Relaxed structures from a DFT study of the fcc Cu(111) / 3 F atoms per nm² / fcc Cu(111) junction

They can include metastable forms and reference structures, such as a clean host or a free molecule. Learned potentials proposed many of the starting structures, and made any amorphous part.

One of the parted halves (Cu58F2), relaxed in r2SCAN with the first 24 atoms held:
60
Lattice="8.7591 0 0 -4.3796 7.5856 0 0 0 32" pbc="T T F"
Cu 2.92 0 6.5
Cu 7.299 0 6.5
Cu 0.73 1.264 6.5
Cu 5.109 1.264 6.5
Cu -1.46 2.529 6.5
Cu 2.92 2.529 6.5
Cu 0.73 3.793 6.5
Cu 5.109 3.793 6.5
Cu -1.46 5.057 6.5
Cu 2.92 5.057 6.5
Cu -3.65 6.321 6.5
Cu 0.73 6.321 6.5
Cu 1.46 0 8.565
Cu 5.839 0 8.565
Cu -0.73 1.264 8.565
Cu 3.65 1.264 8.565
Cu 1.46 2.529 8.565
Cu 5.839 2.529 8.565
Cu -0.73 3.793 8.565
Cu 3.65 3.793 8.565
Cu -2.92 5.057 8.565
Cu 1.46 5.057 8.565
Cu -0.73 6.321 8.565
Cu 3.65 6.321 8.565
Cu 4.384 0.009 10.615
Cu 2.201 1.265 10.624
Cu 6.574 1.266 10.618
Cu 0.002 2.522 10.611
Cu 4.389 2.531 10.624
Cu -2.185 3.794 10.625
Cu 2.185 3.79 10.62
Cu 0.004 5.058 10.617
Cu 4.385 5.054 10.617
Cu -2.177 6.33 10.634
Cu 2.193 6.309 10.627
Cu -4.373 7.576 10.617
Cu 7.299 0.004 12.64
Cu 0.743 1.251 12.64
Cu 2.947 0.004 12.723
Cu 5.132 1.296 12.693
Cu 2.951 2.532 12.676
Cu 7.284 2.536 12.699
Cu 0.703 3.787 12.67
Cu 5.142 3.795 12.706
Cu -1.471 5.049 12.681
Cu 2.95 5.028 12.683
Cu -3.622 6.282 12.695
Cu 0.71 6.325 12.667
Cu 8.04 1.238 14.647
Cu 1.431 0.019 14.672
Cu 3.642 1.225 14.749
Cu 1.42 2.521 14.653
Cu -0.745 3.74 14.725
Cu 3.637 3.857 14.728
Cu 1.483 5.057 14.66
Cu 3.627 6.347 14.658
Cu 1.471 7.565 14.653
Cu -0.742 6.341 14.751
F 4.297 2.561 15.98
F -1.279 5.02 16.058

One of the parted halves (Cu60), relaxed in r2SCAN with the first 24 atoms held:
60
Lattice="8.7591 0 0 -4.3796 7.5856 0 0 0 32" pbc="T T F"
Cu 2.204 1.254 23.018
Cu 6.583 1.254 23.018
Cu 0.014 2.518 23.018
Cu 4.393 2.518 23.018
Cu -2.176 3.782 23.018
Cu 2.204 3.782 23.018
Cu 0.014 5.046 23.018
Cu 4.393 5.046 23.018
Cu -2.176 6.311 23.018
Cu 2.204 6.311 23.018
Cu -4.366 7.575 23.018
Cu 0.014 7.575 23.018
Cu 0.744 1.254 25.083
Cu 5.123 1.254 25.083
Cu -1.446 2.518 25.083
Cu 2.934 2.518 25.083
Cu 0.744 3.782 25.083
Cu 5.123 3.782 25.083
Cu -1.446 5.046 25.083
Cu 2.934 5.046 25.083
Cu -3.636 6.311 25.083
Cu 0.744 6.311 25.083
Cu -1.446 7.575 25.083
Cu 2.934 7.575 25.083
Cu 2.205 1.253 16.865
Cu 6.585 1.252 16.865
Cu 0.015 2.517 16.865
Cu 4.396 2.516 16.865
Cu -2.173 3.781 16.868
Cu 2.204 3.781 16.867
Cu 0.015 5.046 16.866
Cu 4.395 5.045 16.868
Cu -2.175 6.31 16.865
Cu 2.205 6.309 16.867
Cu -4.365 7.574 16.863
Cu 0.016 7.574 16.866
Cu 0.74 1.254 18.908
Cu 5.12 1.252 18.91
Cu -1.451 2.516 18.91
Cu 2.928 2.518 18.909
Cu 0.736 3.782 18.91
Cu 5.119 3.782 18.909
Cu -1.452 5.047 18.909
Cu 2.927 5.045 18.91
Cu -3.641 6.312 18.909
Cu 0.738 6.309 18.91
Cu -1.45 7.576 18.909
Cu 2.929 7.573 18.908
Cu -0.719 1.253 20.964
Cu 3.661 1.253 20.965
Cu 1.472 2.517 20.966
Cu 5.85 2.519 20.965
Cu -0.72 3.782 20.965
Cu 3.661 3.783 20.964
Cu -2.91 5.047 20.964
Cu 1.471 5.045 20.966
Cu -0.72 6.31 20.965
Cu 3.66 6.311 20.965
Cu -2.909 7.575 20.965
Cu 1.471 7.574 20.965

One of the parted halves (Cu58F2), relaxed in r2SCAN with the first 24 atoms held:
60
Lattice="8.7591 0 0 -4.3796 7.5856 0 0 0 32" pbc="T T F"
Cu 2.204 1.254 23.018
Cu 6.583 1.254 23.018
Cu 0.014 2.518 23.018
Cu 4.393 2.518 23.018
Cu -2.176 3.782 23.018
Cu 2.204 3.782 23.018
Cu 0.014 5.046 23.018
Cu 4.393 5.046 23.018
Cu -2.176 6.311 23.018
Cu 2.204 6.311 23.018
Cu -4.366 7.575 23.018
Cu 0.014 7.575 23.018
Cu 0.744 1.254 25.083
Cu 5.123 1.254 25.083
Cu -1.446 2.518 25.083
Cu 2.934 2.518 25.083
Cu 0.744 3.782 25.083
Cu 5.123 3.782 25.083
Cu -1.446 5.046 25.083
Cu 2.934 5.046 25.083
Cu -3.636 6.311 25.083
Cu 0.744 6.311 25.083
Cu -1.446 7.575 25.083
Cu 2.934 7.575 25.083
F 4.949 3.819 15.529
F -0.64 6.28 15.604
Cu 4.396 0.029 16.834
Cu 4.4 2.498 16.832
Cu -0.002 0.016 16.935
Cu 6.606 1.235 16.911
Cu 2.187 1.275 16.93
Cu 0.032 2.492 16.925
Cu 2.176 3.783 16.922
Cu 0.022 4.982 16.855
Cu 4.403 5.098 16.858
Cu 2.239 6.318 16.93
Cu 7.296 0.003 18.943
Cu 0.739 1.25 18.943
Cu 5.091 1.25 18.86
Cu 2.949 2.514 18.916
Cu 7.282 2.557 18.888
Cu 0.709 3.811 18.9
Cu 5.13 3.79 18.902
Cu -1.483 5.045 18.877
Cu 2.956 5.053 18.913
Cu -3.626 6.303 18.884
Cu 0.709 6.307 18.907
Cu -1.473 7.544 18.89
Cu 5.837 2.509 20.948
Cu 3.656 1.244 20.968
Cu -0.725 1.263 20.966
Cu 1.468 2.531 20.956
Cu -0.724 3.785 20.966
Cu 3.657 3.781 20.965
Cu -2.913 5.046 20.958
Cu 1.476 5.049 20.963
Cu -0.728 6.308 20.959
Cu 3.659 6.318 20.972
Cu -2.914 7.573 20.964
Cu 1.46 7.575 20.959

One of the parted halves (Cu58F), relaxed in r2SCAN with the first 24 atoms held:
59
Lattice="8.7591 0 0 -4.3796 7.5856 0 0 0 32" pbc="T T F"
Cu 2.92 0 6.5
Cu 7.299 0 6.5
Cu 0.73 1.264 6.5
Cu 5.109 1.264 6.5
Cu -1.46 2.529 6.5
Cu 2.92 2.529 6.5
Cu 0.73 3.793 6.5
Cu 5.109 3.793 6.5
Cu -1.46 5.057 6.5
Cu 2.92 5.057 6.5
Cu -3.65 6.321 6.5
Cu 0.73 6.321 6.5
Cu 1.46 0 8.565
Cu 5.839 0 8.565
Cu -0.73 1.264 8.565
Cu 3.65 1.264 8.565
Cu 1.46 2.529 8.565
Cu 5.839 2.529 8.565
Cu -0.73 3.793 8.565
Cu 3.65 3.793 8.565
Cu -2.92 5.057 8.565
Cu 1.46 5.057 8.565
Cu -0.73 6.321 8.565
Cu 3.65 6.321 8.565
Cu 4.388 0.012 10.622
Cu 2.202 1.277 10.624
Cu 6.582 1.254 10.635
Cu 0.001 2.527 10.615
Cu 4.39 2.533 10.622
Cu -2.188 3.792 10.628
Cu 2.194 3.796 10.616
Cu 0.001 5.061 10.612
Cu 4.391 5.052 10.628
Cu -2.185 6.323 10.615
Cu 2.201 6.317 10.619
Cu -4.375 7.577 10.615
Cu 0.733 1.262 12.642
Cu 0.732 3.794 12.644
Cu 0.739 6.327 12.644
Cu 5.134 1.302 12.703
Cu 7.278 2.534 12.687
Cu 2.953 2.555 12.695
Cu 5.138 3.794 12.727
Cu -1.484 5.055 12.688
Cu 2.953 5.054 12.689
Cu -3.629 6.296 12.7
Cu -1.457 7.579 12.652
Cu 2.939 7.566 12.704
Cu -0.689 3.789 14.639
Cu 1.474 0.032 14.666
Cu 3.63 1.24 14.673
Cu -0.713 1.271 14.666
Cu 1.447 2.524 14.694
Cu 3.612 3.728 14.742
Cu 1.419 5.064 14.67
Cu -0.716 6.338 14.658
Cu 1.454 7.584 14.675
Cu 3.647 6.374 14.765
F 4.249 5.016 16.018

One of the parted halves (Cu60F), relaxed in r2SCAN with the first 24 atoms held:
61
Lattice="8.7591 0 0 -4.3796 7.5856 0 0 0 32" pbc="T T F"
Cu 2.204 1.254 23.018
Cu 6.583 1.254 23.018
Cu 0.014 2.518 23.018
Cu 4.393 2.518 23.018
Cu -2.176 3.782 23.018
Cu 2.204 3.782 23.018
Cu 0.014 5.046 23.018
Cu 4.393 5.046 23.018
Cu -2.176 6.311 23.018
Cu 2.204 6.311 23.018
Cu -4.366 7.575 23.018
Cu 0.014 7.575 23.018
Cu 0.744 1.254 25.083
Cu 5.123 1.254 25.083
Cu -1.446 2.518 25.083
Cu 2.934 2.518 25.083
Cu 0.744 3.782 25.083
Cu 5.123 3.782 25.083
Cu -1.446 5.046 25.083
Cu 2.934 5.046 25.083
Cu -3.636 6.311 25.083
Cu 0.744 6.311 25.083
Cu -1.446 7.575 25.083
Cu 2.934 7.575 25.083
F 1.464 5.045 15.442
Cu 2.238 3.72 16.81
Cu -0.064 5.045 16.814
Cu 2.238 6.371 16.809
Cu 4.371 0.023 16.888
Cu 2.194 1.239 16.868
Cu 6.574 1.266 16.868
Cu -0.009 2.483 16.888
Cu 4.405 2.514 16.87
Cu 6.57 3.77 16.872
Cu 4.428 5.046 16.89
Cu -2.189 6.321 16.872
Cu -4.354 7.577 16.87
Cu 0.737 1.253 18.919
Cu 5.116 1.253 18.919
Cu -1.454 2.518 18.919
Cu 2.916 2.534 18.882
Cu 0.74 3.788 18.88
Cu 5.114 3.781 18.92
Cu -1.434 5.046 18.885
Cu 2.916 5.046 18.879
Cu 0.74 6.303 18.88
Cu 5.114 6.31 18.919
Cu -1.454 7.574 18.919
Cu 2.916 7.558 18.882
Cu 8.033 1.245 20.955
Cu 3.654 1.262 20.955
Cu 1.467 2.522 20.962
Cu 5.848 2.518 20.966
Cu -0.716 3.782 20.961
Cu 3.656 3.786 20.962
Cu -2.901 5.046 20.955
Cu 1.468 5.046 20.955
Cu -0.716 6.31 20.961
Cu 3.656 6.306 20.962
Cu -2.911 7.574 20.965
Cu 1.468 7.57 20.962

One of the parted halves (Cu60), relaxed in r2SCAN with the first 24 atoms held:
60
Lattice="8.7591 0 0 -4.3796 7.5856 0 0 0 32" pbc="T T F"
Cu 2.92 0 6.5
Cu 7.299 0 6.5
Cu 0.73 1.264 6.5
Cu 5.109 1.264 6.5
Cu -1.46 2.529 6.5
Cu 2.92 2.529 6.5
Cu 0.73 3.793 6.5
Cu 5.109 3.793 6.5
Cu -1.46 5.057 6.5
Cu 2.92 5.057 6.5
Cu -3.65 6.321 6.5
Cu 0.73 6.321 6.5
Cu 1.46 0 8.565
Cu 5.839 0 8.565
Cu -0.73 1.264 8.565
Cu 3.65 1.264 8.565
Cu 1.46 2.529 8.565
Cu 5.839 2.529 8.565
Cu -0.73 3.793 8.565
Cu 3.65 3.793 8.565
Cu -2.92 5.057 8.565
Cu 1.46 5.057 8.565
Cu -0.73 6.321 8.565
Cu 3.65 6.321 8.565
Cu 0.005 0.001 10.623
Cu 4.385 0.001 10.623
Cu 2.195 1.265 10.623
Cu 6.574 1.265 10.623
Cu 0.005 2.529 10.623
Cu 4.385 2.529 10.623
Cu -2.185 3.794 10.623
Cu 2.195 3.793 10.623
Cu 0.005 5.058 10.623
Cu 4.384 5.058 10.623
Cu -2.184 6.322 10.623
Cu 2.195 6.322 10.623
Cu 2.93 0.001 12.682
Cu 7.31 0.001 12.681
Cu 0.74 1.265 12.682
Cu 5.12 1.266 12.682
Cu -1.449 2.53 12.682
Cu 2.93 2.53 12.682
Cu 0.741 3.794 12.682
Cu 5.12 3.794 12.682
Cu -1.45 5.058 12.682
Cu 2.93 5.058 12.682
Cu -3.639 6.322 12.682
Cu 0.741 6.323 12.682
Cu 1.464 0.001 14.727
Cu 5.843 0.001 14.727
Cu -0.726 1.265 14.727
Cu 3.654 1.265 14.727
Cu 1.464 2.529 14.727
Cu 5.844 2.53 14.727
Cu -0.726 3.794 14.727
Cu 3.654 3.794 14.727
Cu -2.915 5.058 14.727
Cu 1.464 5.058 14.727
Cu -0.725 6.322 14.727
Cu 3.654 6.322 14.727

One of the parted halves (Cu58F2), relaxed in r2SCAN with the first 24 atoms held:
60
Lattice="8.7591 0 0 -4.3796 7.5856 0 0 0 32" pbc="T T F"
Cu 2.204 1.254 23.018
Cu 6.583 1.254 23.018
Cu 0.014 2.518 23.018
Cu 4.393 2.518 23.018
Cu -2.176 3.782 23.018
Cu 2.204 3.782 23.018
Cu 0.014 5.046 23.018
Cu 4.393 5.046 23.018
Cu -2.176 6.311 23.018
Cu 2.204 6.311 23.018
Cu -4.366 7.575 23.018
Cu 0.014 7.575 23.018
Cu 0.744 1.254 25.083
Cu 5.123 1.254 25.083
Cu -1.446 2.518 25.083
Cu 2.934 2.518 25.083
Cu 0.744 3.782 25.083
Cu 5.123 3.782 25.083
Cu -1.446 5.046 25.083
Cu 2.934 5.046 25.083
Cu -3.636 6.311 25.083
Cu 0.744 6.311 25.083
Cu -1.446 7.575 25.083
Cu 2.934 7.575 25.083
F 4.938 6.273 15.526
F -0.657 3.812 15.612
Cu 0.02 0.009 16.832
Cu 0.016 2.478 16.835
Cu 4.411 0.015 16.925
Cu 6.566 1.233 16.93
Cu 2.226 1.272 16.911
Cu 4.377 2.491 16.935
Cu 2.237 3.774 16.93
Cu 4.403 4.992 16.858
Cu 0.02 5.11 16.855
Cu 2.174 6.31 16.922
Cu 0.712 1.257 18.86
Cu 5.119 1.257 18.943
Cu 2.917 2.505 18.943
Cu 7.286 2.549 18.891
Cu 0.708 3.786 18.907
Cu 5.134 3.789 18.884
Cu -1.483 5.048 18.878
Cu 2.956 5.04 18.913
Cu -3.63 6.303 18.901
Cu 0.709 6.281 18.9
Cu -1.478 7.535 18.888
Cu 2.949 7.579 18.916
Cu -2.922 7.583 20.949
Cu 3.654 1.244 20.966
Cu -0.723 1.262 20.968
Cu 1.46 2.518 20.959
Cu 5.845 2.519 20.965
Cu -0.728 3.785 20.959
Cu 3.659 3.775 20.972
Cu -2.913 5.047 20.958
Cu 1.476 5.044 20.963
Cu -0.724 6.308 20.966
Cu 3.657 6.312 20.965
Cu 1.468 7.562 20.956

One of the parted halves (Cu60F), relaxed in r2SCAN with the first 24 atoms held:
61
Lattice="8.7591 0 0 -4.3796 7.5856 0 0 0 32" pbc="T T F"
Cu 2.92 0 6.5
Cu 7.299 0 6.5
Cu 0.73 1.264 6.5
Cu 5.109 1.264 6.5
Cu -1.46 2.529 6.5
Cu 2.92 2.529 6.5
Cu 0.73 3.793 6.5
Cu 5.109 3.793 6.5
Cu -1.46 5.057 6.5
Cu 2.92 5.057 6.5
Cu -3.65 6.321 6.5
Cu 0.73 6.321 6.5
Cu 1.46 0 8.565
Cu 5.839 0 8.565
Cu -0.73 1.264 8.565
Cu 3.65 1.264 8.565
Cu 1.46 2.529 8.565
Cu 5.839 2.529 8.565
Cu -0.73 3.793 8.565
Cu 3.65 3.793 8.565
Cu -2.92 5.057 8.565
Cu 1.46 5.057 8.565
Cu -0.73 6.321 8.565
Cu 3.65 6.321 8.565
Cu 0.011 0.008 10.628
Cu 2.197 1.269 10.621
Cu 6.576 1.265 10.618
Cu 0.009 2.533 10.621
Cu 4.381 2.529 10.622
Cu 2.196 3.793 10.628
Cu 6.565 3.792 10.628
Cu 0.009 5.052 10.621
Cu 4.381 5.057 10.622
Cu -2.183 6.321 10.617
Cu 2.197 6.316 10.621
Cu 0.011 7.576 10.628
Cu 2.929 0 12.663
Cu 0.749 1.28 12.702
Cu 5.119 1.265 12.664
Cu -1.448 2.528 12.664
Cu 2.925 2.535 12.703
Cu 0.749 3.792 12.705
Cu 5.1 3.792 12.698
Cu 2.925 5.05 12.703
Cu -1.449 5.057 12.664
Cu -3.64 6.32 12.664
Cu 0.75 6.304 12.701
Cu 2.928 7.584 12.663
Cu 5.851 0.013 14.716
Cu 3.674 1.229 14.695
Cu 8.02 1.261 14.713
Cu 5.855 2.517 14.711
Cu -0.762 3.792 14.694
Cu -2.904 5.068 14.711
Cu -0.739 6.323 14.713
Cu 3.675 6.355 14.695
Cu -2.908 7.571 14.715
Cu 1.428 2.467 14.775
Cu 3.73 3.792 14.768
Cu 1.427 5.117 14.775
F 2.21 3.791 16.141

One of the parted halves (Cu58F), relaxed in r2SCAN with the first 24 atoms held:
59
Lattice="8.7591 0 0 -4.3796 7.5856 0 0 0 32" pbc="T T F"
Cu 2.204 1.254 23.018
Cu 6.583 1.254 23.018
Cu 0.014 2.518 23.018
Cu 4.393 2.518 23.018
Cu -2.176 3.782 23.018
Cu 2.204 3.782 23.018
Cu 0.014 5.046 23.018
Cu 4.393 5.046 23.018
Cu -2.176 6.311 23.018
Cu 2.204 6.311 23.018
Cu -4.366 7.575 23.018
Cu 0.014 7.575 23.018
Cu 0.744 1.254 25.083
Cu 5.123 1.254 25.083
Cu -1.446 2.518 25.083
Cu 2.934 2.518 25.083
Cu 0.744 3.782 25.083
Cu 5.123 3.782 25.083
Cu -1.446 5.046 25.083
Cu 2.934 5.046 25.083
Cu -3.636 6.311 25.083
Cu 0.744 6.311 25.083
Cu -1.446 7.575 25.083
Cu 2.934 7.575 25.083
F -0.595 3.823 15.57
Cu 0.016 2.464 16.817
Cu 0.049 5.109 16.842
Cu 4.412 0.012 16.91
Cu 6.568 1.219 16.917
Cu 2.209 1.253 16.908
Cu 4.378 2.5 16.924
Cu 2.242 3.773 16.913
Cu 4.351 5.047 16.943
Cu 2.215 6.313 16.889
Cu 4.375 7.566 16.917
Cu 0.724 1.271 18.879
Cu 5.12 1.259 18.931
Cu -1.467 2.542 18.883
Cu 2.924 2.511 18.938
Cu 0.71 3.784 18.894
Cu 5.147 3.782 18.894
Cu -1.476 5.044 18.858
Cu 2.931 5.043 18.939
Cu -3.615 6.303 18.895
Cu 0.71 6.283 18.888
Cu -1.47 7.536 18.88
Cu 2.93 7.575 18.94
Cu -2.918 7.584 20.948
Cu 3.654 1.241 20.961
Cu -0.721 1.261 20.967
Cu 1.462 2.521 20.964
Cu 5.848 2.515 20.968
Cu -0.728 3.786 20.955
Cu 3.662 3.777 20.971
Cu -2.908 5.046 20.955
Cu 1.469 5.042 20.967
Cu -0.727 6.305 20.961
Cu 3.662 6.311 20.968
Cu 1.461 7.561 20.958

One of the parted halves (Cu59F), relaxed in r2SCAN with the first 24 atoms held:
60
Lattice="8.7591 0 0 -4.3796 7.5856 0 0 0 32" pbc="T T F"
Cu 2.92 0 6.5
Cu 7.299 0 6.5
Cu 0.73 1.264 6.5
Cu 5.109 1.264 6.5
Cu -1.46 2.529 6.5
Cu 2.92 2.529 6.5
Cu 0.73 3.793 6.5
Cu 5.109 3.793 6.5
Cu -1.46 5.057 6.5
Cu 2.92 5.057 6.5
Cu -3.65 6.321 6.5
Cu 0.73 6.321 6.5
Cu 1.46 0 8.565
Cu 5.839 0 8.565
Cu -0.73 1.264 8.565
Cu 3.65 1.264 8.565
Cu 1.46 2.529 8.565
Cu 5.839 2.529 8.565
Cu -0.73 3.793 8.565
Cu 3.65 3.793 8.565
Cu -2.92 5.057 8.565
Cu 1.46 5.057 8.565
Cu -0.73 6.321 8.565
Cu 3.65 6.321 8.565
Cu 4.376 0.003 10.623
Cu 2.194 1.264 10.615
Cu 6.582 1.26 10.618
Cu 0.006 2.52 10.618
Cu 4.389 2.537 10.618
Cu -2.181 3.786 10.637
Cu 2.197 3.803 10.623
Cu -0.002 5.058 10.618
Cu 4.389 5.06 10.626
Cu -2.188 6.319 10.628
Cu 2.195 6.322 10.614
Cu -4.37 7.578 10.624
Cu 5.12 1.272 12.649
Cu 0.73 3.793 12.649
Cu 0.737 6.32 12.65
Cu 0.734 1.249 12.688
Cu -1.447 2.52 12.698
Cu 2.929 2.53 12.651
Cu 5.13 3.82 12.706
Cu -1.48 5.059 12.703
Cu 2.943 5.071 12.69
Cu -3.633 6.308 12.727
Cu -1.472 7.58 12.689
Cu 2.943 7.58 12.687
Cu 1.558 0.022 14.732
Cu 5.816 0.004 14.685
Cu 3.672 1.277 14.698
Cu 5.835 2.518 14.683
Cu 1.474 2.556 14.688
Cu -0.713 3.796 14.683
Cu 3.635 3.761 14.679
Cu 1.442 5.048 14.698
Cu -0.689 6.321 14.675
Cu 3.589 6.25 14.732
Cu -0.752 1.307 14.761
F -4.274 7.409 16.097

One of the parted halves (Cu59F), relaxed in r2SCAN with the first 24 atoms held:
60
Lattice="8.7591 0 0 -4.3796 7.5856 0 0 0 32" pbc="T T F"
Cu 2.204 1.254 23.018
Cu 6.583 1.254 23.018
Cu 0.014 2.518 23.018
Cu 4.393 2.518 23.018
Cu -2.176 3.782 23.018
Cu 2.204 3.782 23.018
Cu 0.014 5.046 23.018
Cu 4.393 5.046 23.018
Cu -2.176 6.311 23.018
Cu 2.204 6.311 23.018
Cu -4.366 7.575 23.018
Cu 0.014 7.575 23.018
Cu 0.744 1.254 25.083
Cu 5.123 1.254 25.083
Cu -1.446 2.518 25.083
Cu 2.934 2.518 25.083
Cu 0.744 3.782 25.083
Cu 5.123 3.782 25.083
Cu -1.446 5.046 25.083
Cu 2.934 5.046 25.083
Cu -3.636 6.311 25.083
Cu 0.744 6.311 25.083
Cu -1.446 7.575 25.083
Cu 2.934 7.575 25.083
F -0.53 3.78 15.507
Cu 0.019 2.458 16.811
Cu 0.019 5.101 16.811
Cu 4.39 -0.001 16.874
Cu 6.567 1.202 16.907
Cu 2.214 1.254 16.874
Cu 4.388 2.502 16.912
Cu 2.252 3.779 16.905
Cu 4.388 5.057 16.912
Cu 2.214 6.304 16.874
Cu -2.192 6.356 16.907
Cu 4.39 7.559 16.873
Cu 0.719 1.278 18.876
Cu 5.124 1.26 18.92
Cu 2.926 2.518 18.927
Cu 7.295 2.532 18.872
Cu 0.716 3.78 18.88
Cu 5.145 3.78 18.886
Cu -1.464 5.027 18.872
Cu 2.926 5.042 18.927
Cu -3.635 6.3 18.92
Cu 0.719 6.281 18.876
Cu -1.451 7.569 18.926
Cu 2.928 7.576 18.926
Cu -0.724 1.258 20.966
Cu 3.657 1.25 20.964
Cu 1.465 2.522 20.962
Cu 5.851 2.517 20.962
Cu -0.725 3.781 20.951
Cu 3.663 3.781 20.965
Cu -2.908 5.045 20.962
Cu 1.465 5.039 20.962
Cu -0.724 6.304 20.966
Cu 3.657 6.311 20.964
Cu -2.921 7.585 20.954
Cu 1.459 7.562 20.954
